Relaxed structures from a DFT study of Ge on Si's site in Si3N4 (P63/m)

They can include metastable forms and reference structures, such as a clean host or a free molecule. Learned potentials proposed many of the starting structures, and made any amorphous part.

A periodic cell (GeN96Si71, charge -2), relaxed in r2SCAN:
168
Lattice="0 -13.173 0 11.4081 -6.5865 0 -3.8027 6.5865 11.6245" pbc="T T T"
N 8.608 -15.333 0.727
Si 5.383 -14.67 0.73
Si 10.023 -14.331 0.726
N 5.179 -12.958 0.729
N 1.386 -11.166 0.726
N 8.972 -11.246 0.728
Si -0.228 -10.509 0.725
Si 7.406 -10.434 0.728
N -0.01 -8.788 0.726
N 7.514 -8.821 0.727
N 4.74 -8.7 0.726
Si 1.588 -8.132 0.724
Si 6.276 -7.78 0.726
Ge 10.554 -7.217 0.726
N 1.432 -6.406 0.725
N 8.877 -6.244 0.725
N 5.164 -4.604 0.726
Si 3.58 -3.911 0.727
N 1.112 -2.337 0.727
N 3.807 -2.197 0.727
Si 2.408 -1.179 0.728
N 10.36 -17.548 2.19
Si 7.795 -15.814 2.183
N 6.225 -15.097 2.183
N 2.379 -13.393 2.18
N 10.003 -13.391 2.184
Si 5.19 -12.01 2.185
Si 2.208 -11.658 2.174
Si 9.808 -11.66 2.169
N 3.798 -10.978 2.187
N 6.603 -11.045 2.191
Si 4.006 -9.252 2.17
N 2.404 -8.577 2.193
N 10.194 -8.498 2.223
N 6.168 -6.778 2.182
Si 1.395 -5.461 2.181
Si 8.915 -5.375 2.169
Si 5.987 -5.072 2.181
N 0.009 -4.445 2.196
N 2.793 -4.433 2.187
N 7.549 -4.335 2.212
Si 0.253 -2.743 2.213
Si 9.232 -8.093 3.548
N 8.614 -15.332 3.638
Si 5.395 -14.681 3.644
Si 10.025 -14.328 3.636
N 5.188 -12.965 3.645
N 1.367 -11.212 3.631
N 8.988 -11.207 3.634
Si -0.218 -10.501 3.631
Si 7.402 -10.491 3.615
N 4.826 -8.764 3.629
N 7.63 -8.78 3.639
Si 1.586 -8.117 3.642
Si 6.246 -7.743 3.608
N 1.421 -6.394 3.645
N 8.988 -6.358 3.611
N 5.167 -4.613 3.645
Si 3.587 -3.913 3.641
N 3.818 -2.199 3.634
Si 2.434 -1.169 3.639
N -0.005 -8.785 3.653
N 1.105 -2.259 3.664
Si 5.186 -12.014 5.091
Si 2.211 -11.658 5.082
N 3.801 -10.976 5.088
N 6.59 -10.997 5.082
Si 4.021 -9.26 5.079
N 2.429 -8.564 5.093
N -1.404 -6.792 5.09
N 6.197 -6.795 5.08
Si 1.383 -5.432 5.091
Si 8.98 -5.438 5.07
Si -1.59 -5.065 5.083
Si 6.012 -5.072 5.085
N 0.002 -4.393 5.098
N 2.79 -4.421 5.098
N 7.602 -4.388 5.091
Si 0.215 -2.672 5.086
Si 7.811 -2.673 5.088
N 6.232 -1.96 5.096
N -1.36 -1.949 5.066
N 2.392 -0.21 5.088
N -1.022 2.173 5.086
N 8.627 -15.35 6.534
N 5.208 -12.963 6.544
N 1.375 -11.207 6.535
N 8.98 -11.207 6.54
Si -0.211 -10.505 6.535
Si 7.395 -10.499 6.533
N 0.001 -8.786 6.544
N 4.825 -8.761 6.537
N 7.611 -8.784 6.536
Si 1.593 -8.107 6.542
Si 9.206 -8.108 6.512
Si -1.382 -7.744 6.54
Si 6.232 -7.741 6.53
N 1.409 -6.382 6.544
N 9.011 -6.383 6.529
N 5.18 -4.618 6.542
Si 3.596 -3.913 6.548
N 1.024 -2.179 6.547
N 3.808 -2.197 6.537
Si 2.425 -1.158 6.547
Si 5.402 -1.516 6.563
Si 5.18 -12.023 8.004
N 3.8 -10.974 7.983
N 6.583 -10.997 7.986
Si 4.014 -9.261 7.989
N 2.432 -8.551 7.993
N -1.411 -6.795 7.993
N 6.201 -6.792 7.986
Si 1.384 -5.425 7.996
Si -1.593 -5.068 7.994
Si 6.016 -5.066 7.997
N -0.002 -4.39 7.992
N 2.789 -4.411 7.999
N 7.607 -4.393 7.983
Si 0.215 -2.672 7.999
Si 7.818 -2.672 7.994
N -1.375 -1.976 7.977
N 6.244 -1.946 8.009
N 2.395 -0.21 7.996
Si -2.423 1.151 7.982
Si 2.21 1.513 7.993
N -1.015 2.163 7.982
Si 7.387 -10.499 9.443
N 0.016 -8.786 9.445
N 7.6 -8.784 9.425
N 4.812 -8.746 9.439
Si 1.593 -8.095 9.445
Si -1.369 -7.755 9.443
Si 6.224 -7.741 9.44
N 1.386 -6.38 9.439
N -2.436 -4.625 9.446
N 5.186 -4.62 9.446
N 1.023 -2.178 9.449
N 3.827 -2.193 9.439
Si -2.216 -1.531 9.428
N -2.383 0.193 9.43
N 1.364 1.973 9.432
Si -0.216 2.672 9.438
N -2.698 4.328 9.415
Si 3.6 -3.905 9.466
Si 5.429 -1.505 9.528
Si 2.442 -1.158 9.469
N 5.186 0.23 9.463
Si 5.112 -11.961 10.905
N 6.557 -10.961 10.884
N 3.746 -10.922 10.864
Si 3.993 -9.228 10.895
N 2.423 -8.511 10.902
N -1.424 -6.806 10.9
N 6.2 -6.805 10.894
Si 1.387 -5.423 10.899
Si -1.595 -5.071 10.904
Si 6.005 -5.074 10.911
N 2.801 -4.459 10.889
N -0.005 -4.392 10.892
N 7.615 -4.445 10.884
Si 0.203 -2.665 10.907
N -1.4 -1.99 10.88
N 6.391 -1.912 10.853
N 2.365 -0.192 10.895
Si -2.409 1.125 10.893
Si 2.185 1.515 10.896
N -1.01 2.153 10.891
Si -3.55 3.843 10.866
